Relaxed crystal structures

SrPb(CN2)2 (Pmc21), relaxed in r2SCAN:
{"group": "Pmc2_1", "cell": {"a": 3.963, "b": 5.538, "c": 12.367}, "sites": [["Pb", "2a", 0, 0.61, 0.12], ["Sr", "2b", 0.5, 0.8411, 0.8652], ["N", "2b", 0.5, 0.8949, 0.0724], ["C", "2b", 0.5, 0.0964, 0.1149], ["N", "2b", 0.5, 0.2941, 0.1596], ["N", "2a", 0, 0.5506, 0.9258], ["C", "2a", 0, 0.3413, 0.8891], ["N", "2a", 0, 0.141, 0.8489]]}

KTlCN2 (Cm), relaxed in r2SCAN:
{"group": "Cm", "cell": {"a": 5.856, "b": 5.809, "c": 6.146, "beta": 116.02}, "sites": [["C", "2a", 0, 0, 0], ["N", "2a", 0.1751, 0, 0.2082], ["N", "2a", 0.8227, 0, 0.7953], ["Tl", "2a", 0.6591, 0, 0.3095], ["K", "2a", 0.3079, 0, 0.7077]]}

SnCN2 (Pna21), relaxed in r2SCAN:
{"group": "Pna2_1", "cell": {"a": 5.383, "b": 12.249, "c": 4.165}, "sites": [["Sn", "4a", 0.8988, 0.1237, 0.33], ["N", "4a", 0.1616, 0.0513, 0.6965], ["C", "4a", 0.3837, 0.0812, 0.6835], ["N", "4a", 0.5964, 0.1106, 0.6834]]}

SrPb(CN2)2 (R-3m), relaxed in r2SCAN:
{"group": "R-3m", "cell": {"a": 3.975, "c": 30.315}, "sites": [["Sr", "3a", 0, 0, 0], ["Pb", "3b", 0, 0, 0.5], ["C", "6c", 0, 0, 0.2505], ["N", "6c", 0, 0, 0.2099], ["N", "6c", 0, 0, 0.291]]}

ThHf(CN2)N2 (P3m1), relaxed in r2SCAN:
{"group": "P3m1", "cell": {"a": 3.771, "c": 8.209}, "sites": [["Th", "1b", "1/3", "2/3", 0.2114], ["Hf", "1c", "2/3", "1/3", 0.8749], ["N", "1c", "2/3", "1/3", 0.1271], ["N", "1b", "1/3", "2/3", 0.9177], ["N", "1a", 0, 0, 0.3948], ["C", "1a", 0, 0, 0.5461], ["N", "1a", 0, 0, 0.6941]]}

ThZr(CN2)N2 (P3m1), relaxed in r2SCAN:
{"group": "P3m1", "cell": {"a": 3.792, "c": 8.205}, "sites": [["Th", "1b", "1/3", "2/3", 0.2114], ["Zr", "1c", "2/3", "1/3", 0.874], ["N", "1c", "2/3", "1/3", 0.1285], ["N", "1b", "1/3", "2/3", 0.9193], ["N", "1a", 0, 0, 0.3936], ["C", "1a", 0, 0, 0.5451], ["N", "1a", 0, 0, 0.6931]]}

ThZr(CN2)N2 (R3m), relaxed in r2SCAN:
{"group": "R3m", "cell": {"a": 3.805, "c": 26.585}, "sites": [["Th", "3a", 0, 0, 0], ["Zr", "3a", 0, 0, 0.5602], ["N", "3a", 0, 0, 0.6401], ["N", "3a", 0, 0, 0.9016], ["N", "3a", 0, 0, 0.386], ["C", "3a", 0, 0, 0.4333], ["N", "3a", 0, 0, 0.4781]]}

ThZr(CN2)N2 (P-3m1), relaxed in r2SCAN:
{"group": "P-3m1", "cell": {"a": 3.79, "c": 16.396}, "sites": [["Th", "2d", "1/3", "2/3", 0.1716], ["Zr", "2d", "2/3", "1/3", 0.3402], ["N", "2d", "2/3", "1/3", 0.2105], ["N", "2d", "1/3", "2/3", 0.3143], ["N", "2c", 0, 0, 0.0748], ["N", "2c", 0, 0, 0.425], ["C", "1a", 0, 0, 0], ["C", "1b", 0, 0, 0.5]]}

ThZr(CN2)N2 (P4mm), relaxed in r2SCAN:
{"group": "P4mm", "cell": {"a": 3.931, "c": 7.794}, "sites": [["Th", "1b", 0.5, 0.5, 0.1795], ["Zr", "1a", 0, 0, 0.9156], ["N", "2c", 0.5, 0, 0.0224], ["N", "1a", 0, 0, 0.3323], ["C", "1a", 0, 0, 0.4914], ["N", "1a", 0, 0, 0.6467]]}

ThZr(CN2)N2 (Pm), relaxed in r2SCAN:
{"group": "Pm", "cell": {"a": 3.977, "b": 3.93, "c": 7.626, "beta": 94.83}, "sites": [["Th", "1b", 0.518, 0.5, 0.16], ["Zr", "1a", 0.986, 0, 0.8915], ["N", "1a", 0.5048, 0, -0.0036], ["N", "1b", 0.0045, 0.5, 0.0023], ["N", "1a", 0.1606, 0, 0.3208], ["C", "1a", 0.0643, 0, 0.4707], ["N", "1a", -0.0429, 0, 0.6151]]}
